Relaxed surfaces of OSnLa2 (I-42d)

Miller indices refer to the conventional cell with roughly a = 7.4 Å, c = 8.3 Å. A slab's termination, or an adsorbate's site, needn't be the most stable one. Unless it was free, the lattice is the bulk crystal's, which may come from another functional.

A (110) slab (12 La, 6 O and 6 Sn atoms), relaxed in r2SCAN:
24
Lattice="6.6135 0 0 -1.4992 6.4414 0 0 0 29.5568" pbc="T T F"
La 2.108 5.489 8.019
Sn -1.306 6.388 8.191
O 2.823 3.522 8.745
La 4.909 2.603 8.751
La 1.515 2.774 10.491
O 5.754 3.155 10.823
Sn 3.225 0.038 10.994
La 4.774 5.299 11.315
La 5.472 2.084 12.975
O 5.02 6.418 13.399
Sn 2.447 3.238 13.545
La 0.658 5.935 14.022
La 3.965 5.935 15.535
Sn 5.753 3.238 16.012
O 1.713 6.418 16.157
La 2.165 2.084 16.582
La 1.467 5.299 18.242
Sn 6.531 0.038 18.562
O 2.447 3.155 18.734
La 4.822 2.774 19.065
La 1.602 2.603 20.806
O -0.484 3.522 20.812
Sn 2 6.388 21.365
La -1.199 5.489 21.538

A (112) slab (16 La, 8 O and 8 Sn atoms), relaxed in r2SCAN with the first 16 atoms held:
32
Lattice="6.6135 0 0 0 10.3589 0 0 0 26.4082" pbc="T T F"
La 1.759 2.106 11.041
La 5.066 5.664 11.041
La 2.518 8.253 11.643
La 5.824 9.875 11.643
O 1.499 0 12.147
Sn 4.806 2.59 12.147
Sn 1.499 5.179 12.147
O 4.806 7.769 12.147
La 2.509 0.484 14.261
La 5.816 7.285 14.261
La 6.574 3.074 14.863
La 3.267 4.695 14.863
Sn 5.556 0 15.368
O 2.249 2.59 15.368
O 5.556 5.179 15.368
Sn 2.249 7.769 15.368
La 0.917 0.356 7.91
La 4.223 7.413 7.91
O 0.725 2.568 8.659
O 4.031 5.201 8.659
Sn 3.969 0.11 8.858
La 5.121 3.01 8.891
La 1.815 4.759 8.891
Sn 0.662 7.659 8.858
Sn 5.716 1.853 17.799
La 2.462 2.354 17.784
La 5.768 5.416 17.784
Sn 2.41 5.916 17.799
La 3.982 8.968 17.908
La 0.675 9.16 17.908
O 2.419 0.235 18.4
O 5.725 7.535 18.4

A (211) slab (16 La, 8 O and 8 Sn atoms), relaxed in r2SCAN with the first 13 atoms held:
32
Lattice="6.6135 0 0 1.058 10.9628 0 0 0 27.0523" pbc="T T F"
La 4.846 5.07 11.528
Sn 1.808 9.348 11.624
Sn 6.614 2.447 12.385
La 3.047 1.243 12.481
La 4.854 8.602 12.573
La 1.539 5.836 12.957
O 5.864 6.509 13.146
O 5.114 10.571 13.907
La 7.403 10.356 14.571
Sn 3.307 3.671 14.667
Sn 2.557 7.733 15.428
La 5.604 6.529 15.524
La 6.353 2.924 15.617
Sn 5.993 5.429 8.559
O 0.718 1.334 8.707
La 3.303 10.616 8.922
Sn 5.412 8.214 9.107
La 2.215 6.957 9.319
La 1.684 3.265 9.572
La 5.569 0.666 9.934
O 3.27 1.386 10.036
O 2.611 5.283 10.829
La 2.873 0.369 15.914
O 0.528 0.748 16.371
O 6.546 4.774 17.028
La 2.315 5.093 17.365
Sn 7.128 8.141 18.365
La 6.514 0.409 18.507
Sn 3.808 2.141 18.494
La 3.84 8.367 18.534
O 3.963 6.143 18.698
La 5.692 4.901 19.112
